Relaxed point defects in Si4In3S3 (P-3m1)

Each is one defect in a periodic cell, named by the atoms that it adds and removes. Nearby atoms may have rearranged, and its site needn't be the most stable one. Unless it was free, the lattice is the bulk crystal's, which may come from another functional.

One interstitial H atom (HIn54S54Si72, charge +1), loosely relaxed in r2SCAN+rVV10:
181
Lattice="11.5715 0 0 5.7857 10.0212 0 0 0 37.0003" pbc="T T T"
Si 3.858 0 1.149
Si 13.499 3.343 1.149
Si 7.713 0.002 1.157
Si 11.569 0 1.151
Si 5.786 3.342 1.159
Si 9.643 3.341 1.162
Si 7.713 6.683 1.161
Si 11.568 6.681 1.155
Si 15.427 6.682 1.156
Si 3.856 2.228 1.919
Si 7.715 2.228 1.937
Si 11.578 2.227 1.926
Si 5.785 5.571 1.935
Si 9.643 5.57 1.936
Si 13.5 5.57 1.928
Si 7.715 8.916 1.926
Si 11.572 8.91 1.928
Si 15.429 8.91 1.93
Si 3.868 2.236 4.269
Si 7.717 2.231 4.293
Si 11.571 2.233 4.278
Si 5.787 5.571 4.291
Si 9.642 5.569 4.291
Si 13.5 5.576 4.28
Si 7.716 8.908 4.277
Si 11.576 8.909 4.28
Si 15.427 8.91 4.283
Si 1.939 1.123 5.014
Si 5.785 1.115 5.047
Si 9.654 1.116 5.049
Si 3.855 4.457 5.045
Si 11.579 4.457 5.045
Si 5.791 7.806 5.047
Si 9.646 7.804 5.046
Si 7.716 4.459 5.066
Si 13.503 7.8 5.056
H 1.947 1.117 6.516
In 5.793 1.146 7.625
In 9.644 1.154 7.626
In 3.88 4.452 7.624
In 11.54 4.453 7.622
In 5.817 7.788 7.625
In 9.618 7.778 7.622
In 13.506 7.804 7.637
In 7.714 4.454 7.654
S 7.72 0.021 8.789
S 5.777 3.344 8.835
S 9.645 3.347 8.841
S 3.875 6.683 8.788
S 7.714 6.682 8.837
S 11.564 6.683 8.793
S 17.212 9.944 8.946
S 13.491 3.55 8.962
S 9.811 9.92 8.959
In 1.946 1.133 9.216
S 13.501 7.797 11.838
S 1.931 1.117 11.887
S 5.795 1.128 11.866
S 9.635 1.127 11.863
S 3.871 4.456 11.865
S 7.716 4.456 11.865
S 11.555 4.456 11.861
S 5.792 7.785 11.867
S 9.635 7.782 11.86
In 11.579 6.687 13.04
In 15.418 6.687 13.043
In 13.501 10.011 13.044
In 5.795 3.349 13.069
In 9.63 3.345 13.069
In 13.496 3.421 13.061
In 7.713 6.668 13.068
In 9.71 9.98 13.059
In 17.289 9.985 13.062
In 7.728 0.008 15.839
In 3.868 6.692 15.837
In 11.589 6.692 15.836
In 0.02 0.013 15.855
In 3.869 0.014 15.854
In 1.944 3.349 15.855
In 5.802 3.353 15.856
In 9.651 3.353 15.856
In 7.727 6.687 15.856
S 1.945 1.127 17.016
S 5.8 1.121 17.013
S 9.661 1.12 17.011
S 3.869 4.469 17.014
S 7.727 4.466 17.033
S 11.591 4.466 17.011
S 5.797 7.81 17.013
S 9.663 7.81 17.009
S 13.516 7.806 17.011
S 3.846 2.219 19.968
S 7.707 2.221 19.971
S 11.566 2.22 19.964
S 5.777 5.558 19.973
S 9.636 5.56 19.969
S 13.492 5.558 19.972
S 7.707 8.903 19.966
S 11.563 8.899 19.971
S 15.418 8.899 19.97
In 5.777 3.332 21.159
In 9.64 3.334 21.155
In 13.493 3.334 21.159
In 7.71 6.677 21.153
In 11.566 6.675 21.159
In 15.422 6.674 21.159
In 9.637 10.016 21.156
In 13.492 10.017 21.158
In 17.349 10.016 21.15
In 3.856 -0.001 23.948
In 9.642 3.341 23.948
In 7.711 6.68 23.947
In 5.785 10.016 23.944
In 1.928 3.339 23.951
In 5.785 3.34 23.953
In 3.858 6.68 23.951
In 11.573 6.679 23.951
In 13.498 10.019 23.951
S 3.856 2.224 25.126
S 7.713 2.224 25.125
S 11.569 2.22 25.12
S 5.784 5.565 25.128
S 9.639 5.568 25.124
S 13.501 5.565 25.126
S 7.713 8.905 25.122
S 11.567 8.905 25.126
S 15.426 8.906 25.126
S 5.777 3.334 28.156
S 9.637 3.336 28.157
S 13.492 3.336 28.155
S 7.705 6.675 28.156
S 11.565 6.674 28.158
S 15.421 6.675 28.157
S 9.636 10.017 28.156
S 13.491 10.015 28.159
S 17.349 10.014 28.158
In 3.847 2.221 29.322
In 7.705 2.221 29.321
In 11.564 2.219 29.322
In 5.776 5.559 29.322
In 9.633 5.561 29.322
In 13.493 5.559 29.323
In 7.707 8.901 29.321
In 11.561 8.9 29.323
In 15.419 8.9 29.323
Si 3.848 2.221 31.909
Si 7.705 2.222 31.908
Si 11.561 2.221 31.909
Si 5.778 5.561 31.909
Si 9.633 5.56 31.91
Si 13.491 5.561 31.911
Si 7.704 8.901 31.908
Si 11.562 8.902 31.911
Si 15.42 8.901 31.912
Si 1.921 1.109 32.676
Si 5.78 1.11 32.679
Si 9.635 1.11 32.679
Si 3.852 4.45 32.679
Si 7.707 4.449 32.681
Si 11.564 4.449 32.678
Si 5.779 7.789 32.679
Si 9.635 7.79 32.677
Si 13.493 7.79 32.68
Si 1.923 1.112 35.028
Si 5.781 1.113 35.032
Si 9.638 1.112 35.032
Si 3.854 4.452 35.032
Si 7.711 4.452 35.035
Si 11.566 4.451 35.031
Si 5.782 7.792 35.033
Si 9.637 7.791 35.03
Si 13.495 7.793 35.034
Si 3.854 -0.001 35.798
Si 7.712 0.001 35.804
Si 11.569 0 35.801
Si 5.784 3.341 35.806
Si 9.641 3.34 35.808
Si 13.497 3.34 35.799
Si 7.712 6.681 35.808
Si 11.567 6.68 35.803
Si 15.426 6.681 35.804

One interstitial H atom (HIn54S54Si72, charge -1), loosely relaxed in r2SCAN+rVV10:
181
Lattice="11.5715 0 0 5.7857 10.0212 0 0 0 37.0003" pbc="T T T"
Si 1.931 3.331 1.17
Si 5.786 3.332 1.171
Si 9.644 3.333 1.163
Si 3.856 6.672 1.168
Si 7.716 6.673 1.164
Si 11.569 6.67 1.162
Si 5.786 10.012 1.169
Si 9.643 10.015 1.172
Si 13.5 10.011 1.168
Si 7.72 2.22 1.938
Si 11.573 2.221 1.941
Si 5.791 5.562 1.94
Si 9.645 5.56 1.946
Si 13.498 5.561 1.939
Si 7.717 8.898 1.943
Si 11.573 8.896 1.939
Si 15.431 8.899 1.945
Si 3.86 2.22 1.954
Si 3.868 2.222 4.311
Si 7.725 2.212 4.289
Si 11.576 2.213 4.292
Si 5.788 5.566 4.291
Si 9.648 5.558 4.303
Si 13.509 5.564 4.29
Si 7.715 8.903 4.294
Si 11.583 8.901 4.29
Si 15.433 8.898 4.299
Si 1.931 1.104 5.065
Si 5.808 1.099 5.062
Si 9.653 1.106 5.068
Si 7.716 4.443 5.06
Si 11.586 4.443 5.059
Si 3.865 4.464 5.063
Si 5.795 7.789 5.07
Si 9.651 7.795 5.06
Si 13.507 7.787 5.075
H 3.845 2.201 7.115
In 9.655 1.09 7.664
In 2.097 1.195 7.656
In 5.644 1.201 7.653
In 3.876 4.266 7.654
In 7.72 4.442 7.651
In 11.589 4.441 7.65
In 5.787 7.793 7.666
In 9.654 7.793 7.65
In 13.532 7.795 7.672
S 0.04 0.007 8.784
S 7.69 0.016 8.786
S 9.653 3.336 8.805
S 3.875 6.625 8.789
S 7.73 6.668 8.808
S 11.579 6.67 8.805
S 5.879 3.377 8.936
S 13.437 3.373 8.926
S 9.656 9.926 8.926
S 1.933 1.11 11.869
S 5.789 1.112 11.866
S 9.644 1.113 11.856
S 3.86 4.447 11.867
S 7.728 4.455 11.871
S 11.566 4.456 11.872
S 5.791 7.79 11.86
S 9.649 7.781 11.873
S 13.502 7.79 11.855
In 5.793 3.339 13.03
In 9.645 3.332 13.041
In 13.496 3.338 13.031
In 3.858 6.678 13.024
In 7.715 6.678 13.041
In 11.58 6.678 13.041
In 5.783 10.017 13.026
In 9.646 10.012 13.03
In 13.504 10.015 13.024
In 0.009 0.002 15.821
In 3.865 0.002 15.823
In 7.723 0.003 15.819
In 1.938 3.342 15.824
In 5.795 3.344 15.824
In 9.652 3.342 15.833
In 3.868 6.684 15.819
In 7.722 6.687 15.833
In 11.583 6.684 15.831
S 1.939 1.117 17.013
S 5.797 1.117 17.011
S 9.654 1.113 17.014
S 3.868 4.461 17.011
S 7.723 4.459 17.018
S 11.586 4.458 17.017
S 5.793 7.801 17.017
S 9.655 7.801 17.018
S 13.516 7.801 17.013
S 3.848 2.219 19.983
S 7.708 2.22 19.983
S 11.565 2.216 19.985
S 5.78 5.556 19.988
S 9.634 5.559 19.985
S 13.495 5.561 19.986
S 7.709 8.905 19.984
S 11.567 8.9 19.984
S 15.419 8.902 19.984
In 5.78 3.33 21.163
In 9.639 3.333 21.163
In 13.494 3.334 21.163
In 3.854 6.677 21.163
In 7.709 6.679 21.162
In 11.566 6.675 21.162
In 9.641 10.016 21.163
In 13.494 10.018 21.164
In 17.351 10.013 21.164
In 0.002 0 23.955
In 3.859 0 23.953
In 7.714 0 23.955
In 1.929 3.342 23.954
In 5.785 3.342 23.955
In 9.648 3.342 23.954
In 3.861 6.679 23.955
In 7.714 6.681 23.954
In 11.574 6.679 23.954
S 3.855 2.226 25.131
S 7.715 2.228 25.129
S 11.573 2.225 25.133
S 5.787 5.566 25.136
S 9.642 5.567 25.131
S 13.502 5.567 25.133
S 7.715 8.906 25.13
S 11.571 8.904 25.131
S 15.428 8.906 25.13
S 5.777 3.333 28.161
S 9.636 3.334 28.162
S 13.492 3.334 28.159
S 7.706 6.673 28.162
S 11.565 6.673 28.16
S 15.419 6.675 28.157
S 9.636 10.015 28.163
S 13.493 10.013 28.159
S 17.347 10.014 28.159
In 3.846 2.221 29.338
In 7.705 2.217 29.336
In 11.563 2.218 29.336
In 5.773 5.56 29.336
In 9.635 5.56 29.338
In 13.492 5.559 29.336
In 7.703 8.9 29.336
In 11.563 8.898 29.337
In 15.419 8.898 29.336
Si 3.848 2.217 31.921
Si 7.704 2.217 31.92
Si 11.562 2.217 31.919
Si 5.776 5.558 31.919
Si 9.632 5.557 31.922
Si 13.49 5.558 31.919
Si 7.704 8.898 31.919
Si 11.561 8.899 31.92
Si 15.419 8.898 31.92
Si 1.921 1.105 32.69
Si 5.779 1.106 32.692
Si 9.635 1.106 32.69
Si 3.85 4.446 32.69
Si 7.705 4.445 32.692
Si 11.565 4.446 32.69
Si 5.779 7.786 32.69
Si 9.635 7.787 32.69
Si 13.492 7.787 32.69
Si 1.925 1.106 35.043
Si 5.781 1.106 35.044
Si 9.639 1.107 35.042
Si 3.853 4.447 35.042
Si 7.709 4.446 35.043
Si 11.569 4.446 35.041
Si 5.782 7.787 35.042
Si 9.639 7.788 35.041
Si 13.496 7.787 35.042
Si 1.928 3.333 35.818
Si 5.782 3.334 35.819
Si 9.641 3.336 35.813
Si 3.855 6.675 35.816
Si 7.714 6.674 35.814
Si 11.568 6.674 35.813
Si 5.784 10.015 35.818
Si 9.641 10.016 35.82
Si 13.499 10.015 35.817

One interstitial H atom (HIn54S54Si72, atomic moments summing to 0.4 μB), loosely relaxed in r2SCAN+rVV10:
181
Lattice="11.5715 0 0 5.7857 10.0212 0 0 0 37.0003" pbc="T T T"
Si 13.498 3.344 1.148
Si 9.644 10.02 1.149
Si 7.712 0 1.155
Si 11.568 -0.001 1.151
Si 5.784 3.341 1.152
Si 9.641 3.34 1.158
Si 7.712 6.683 1.16
Si 11.569 6.68 1.156
Si 15.426 6.681 1.156
Si 3.853 2.228 1.912
Si 7.713 2.229 1.928
Si 11.577 2.227 1.923
Si 5.785 5.569 1.929
Si 9.642 5.569 1.931
Si 13.498 5.57 1.925
Si 7.715 8.917 1.926
Si 11.57 8.909 1.926
Si 15.428 8.91 1.93
Si 3.868 2.239 4.261
Si 7.718 2.236 4.284
Si 11.57 2.237 4.274
Si 5.789 5.575 4.283
Si 9.642 5.573 4.282
Si 13.5 5.579 4.277
Si 7.718 8.912 4.277
Si 11.576 8.912 4.279
Si 15.429 8.914 4.284
Si 1.94 1.129 5.008
Si 5.787 1.123 5.039
Si 9.651 1.124 5.042
Si 3.859 4.461 5.036
Si 11.576 4.462 5.039
Si 5.792 7.806 5.041
Si 9.647 7.804 5.041
Si 7.716 4.463 5.059
Si 13.504 7.803 5.059
H 1.948 1.14 6.504
In 5.8 1.155 7.612
In 9.64 1.158 7.613
In 3.887 4.469 7.61
In 7.713 4.468 7.648
In 11.547 4.467 7.614
In 5.804 7.794 7.614
In 9.633 7.789 7.615
In 13.505 7.812 7.644
S 7.72 0.035 8.788
S 5.78 3.353 8.827
S 9.646 3.356 8.829
S 3.874 6.689 8.793
S 7.716 6.699 8.825
S 11.563 6.687 8.801
S 13.501 3.569 8.922
S 9.821 9.934 8.922
S 17.203 9.948 8.913
In 1.944 1.142 9.236
S 1.938 1.125 11.916
S 5.792 1.125 11.869
S 9.644 1.125 11.869
S 3.866 4.456 11.868
S 7.716 4.457 11.875
S 11.56 4.456 11.869
S 5.794 7.796 11.872
S 9.636 7.789 11.871
S 13.505 7.801 11.852
In 7.716 0 13.045
In 11.581 6.689 13.044
In 15.425 6.686 13.045
In 5.788 3.345 13.063
In 9.637 3.343 13.066
In 13.499 3.422 13.082
In 7.712 6.677 13.066
In 9.711 9.988 13.079
In 17.3 9.995 13.077
In 7.728 0.007 15.838
In 3.868 6.692 15.837
In 11.588 6.692 15.837
In 0.006 0 15.864
In 5.8 3.351 15.85
In 9.651 3.355 15.854
In 13.513 3.369 15.865
In 7.729 6.685 15.856
In 9.672 10.017 15.863
S 1.947 1.126 17.003
S 5.809 1.127 17.025
S 9.654 1.127 17.024
S 3.88 4.472 17.026
S 7.725 4.464 17.034
S 11.578 4.471 17.031
S 5.8 7.796 17.029
S 9.66 7.793 17.033
S 13.516 7.806 17.018
S 3.846 2.218 19.972
S 7.706 2.22 19.975
S 11.565 2.219 19.967
S 5.777 5.557 19.975
S 9.635 5.557 19.972
S 13.491 5.557 19.975
S 7.706 8.901 19.968
S 11.563 8.899 19.975
S 15.416 8.898 19.97
In 17.348 10.014 21.147
In 5.777 3.332 21.16
In 9.639 3.333 21.156
In 13.493 3.332 21.159
In 7.709 6.675 21.154
In 11.564 6.673 21.158
In 15.421 6.673 21.158
In 9.635 10.015 21.157
In 13.492 10.017 21.159
In 9.642 3.338 23.949
In 7.711 6.679 23.947
In 5.784 10.016 23.94
In 9.64 10.02 23.949
In 1.928 3.336 23.951
In 5.785 3.339 23.953
In 3.856 6.679 23.951
In 11.573 6.68 23.951
In 13.497 10.017 23.951
S 3.856 2.223 25.128
S 7.713 2.223 25.126
S 11.569 2.218 25.122
S 5.783 5.565 25.127
S 9.64 5.566 25.122
S 13.499 5.562 25.126
S 7.711 8.904 25.122
S 11.566 8.905 25.127
S 15.427 8.905 25.125
S 5.778 3.33 28.151
S 9.633 3.329 28.154
S 13.492 3.329 28.154
S 7.704 6.668 28.154
S 11.565 6.669 28.156
S 15.419 6.669 28.153
S 9.634 10.01 28.156
S 13.492 10.009 28.156
S 17.347 10.009 28.156
In 3.849 2.216 29.325
In 7.702 2.214 29.325
In 11.561 2.214 29.324
In 5.774 5.554 29.325
In 9.633 5.555 29.324
In 13.492 5.554 29.326
In 7.703 8.893 29.325
In 11.562 8.896 29.327
In 15.418 8.892 29.327
Si 3.847 2.216 31.91
Si 7.705 2.217 31.911
Si 11.561 2.216 31.91
Si 5.777 5.556 31.911
Si 9.632 5.556 31.91
Si 13.49 5.556 31.912
Si 7.705 8.897 31.911
Si 11.561 8.897 31.912
Si 15.418 8.896 31.913
Si 1.92 1.105 32.68
Si 5.778 1.105 32.68
Si 9.635 1.105 32.682
Si 3.85 4.445 32.679
Si 7.707 4.445 32.685
Si 11.562 4.445 32.679
Si 5.779 7.785 32.681
Si 9.634 7.784 32.679
Si 13.492 7.785 32.681
Si 1.923 1.108 35.032
Si 5.782 1.109 35.033
Si 9.638 1.109 35.034
Si 3.854 4.449 35.032
Si 7.711 4.45 35.038
Si 11.565 4.448 35.031
Si 5.782 7.789 35.034
Si 9.636 7.787 35.032
Si 13.496 7.789 35.035
Si 5.784 3.337 35.804
Si 9.64 3.336 35.807
Si 13.498 3.339 35.799
Si 3.855 6.678 35.805
Si 7.71 6.679 35.808
Si 11.568 6.677 35.804
Si 9.641 10.017 35.799
Si 13.497 10.018 35.805
Si 17.353 10.017 35.801
